Relaxed point defects in CoIr3 (I4/mmm)

Each is one defect in a periodic cell, named by the atoms that it adds and removes. Nearby atoms may have rearranged, and its site needn't be the most stable one. Unless it was free, the lattice is the bulk crystal's, which may come from another functional.

One Ir vacancy (Co16Ir47, net moment 40.1 μB), relaxed in r2SCAN:
63
Lattice="0 7.6085 7.4943 7.6085 0 7.4943 15.2169 15.2169 14.9886" pbc="T T T"
Ir 1.899 0.004 1.874
Co 1.893 1.902 3.731
Ir 1.902 3.8 5.611
Ir 5.71 3.804 5.631
Ir 3.804 5.706 5.621
Co 7.608 3.795 7.511
Ir 5.708 5.713 7.489
Co 3.806 7.606 7.497
Ir 5.71 3.801 9.368
Ir 9.507 3.801 9.368
Ir 3.804 5.706 9.368
Ir 7.608 5.69 9.36
Ir 5.709 7.611 9.368
Ir 9.508 7.611 9.368
Ir 3.788 9.511 9.376
Ir 7.608 9.511 9.368
Ir 7.608 3.791 11.206
Co 5.704 5.708 11.239
Co 9.513 5.708 11.239
Ir 3.811 7.61 11.246
Ir 7.608 7.612 11.248
Ir 11.406 7.61 11.246
Co 5.71 9.511 11.241
Co 9.507 9.511 11.241
Ir 3.811 11.411 11.246
Ir 7.608 11.41 11.248
Ir 11.406 11.411 11.246
Ir 7.608 5.691 13.098
Ir 9.507 7.608 13.125
Ir 7.608 9.511 13.146
Ir 11.397 9.511 13.132
Ir 9.507 11.413 13.125
Ir 11.413 13.315 13.115
Co 15.217 7.612 14.989
Ir 9.498 9.511 15.024
Ir 13.318 9.511 14.982
Co 11.414 11.415 14.991
Co 15.217 11.409 14.989
Ir 9.509 13.321 14.984
Ir 13.316 13.308 14.984
Co 11.411 15.215 14.991
Co 15.217 15.226 15.005
Ir 13.317 11.41 16.862
Ir 17.116 11.41 16.862
Ir 11.413 13.315 16.862
Ir 15.217 13.331 16.854
Ir 13.318 15.22 16.862
Ir 11.429 17.119 16.87
Co 13.313 13.313 18.733
Co 17.121 13.313 18.733
Ir 15.217 15.23 18.701
Co 13.324 17.119 18.719
Ir 15.217 13.33 20.593
Ir 13.315 15.221 20.599
Ir 17.119 15.221 20.599
Ir 20.927 15.217 20.619
Ir 15.217 17.119 20.578
Ir 19.036 17.119 20.626
Ir 13.315 19.017 20.599
Ir 17.116 17.119 22.476
Ir 20.936 17.119 22.518
Co 19.02 19.023 22.486
Ir 17.117 20.917 22.478
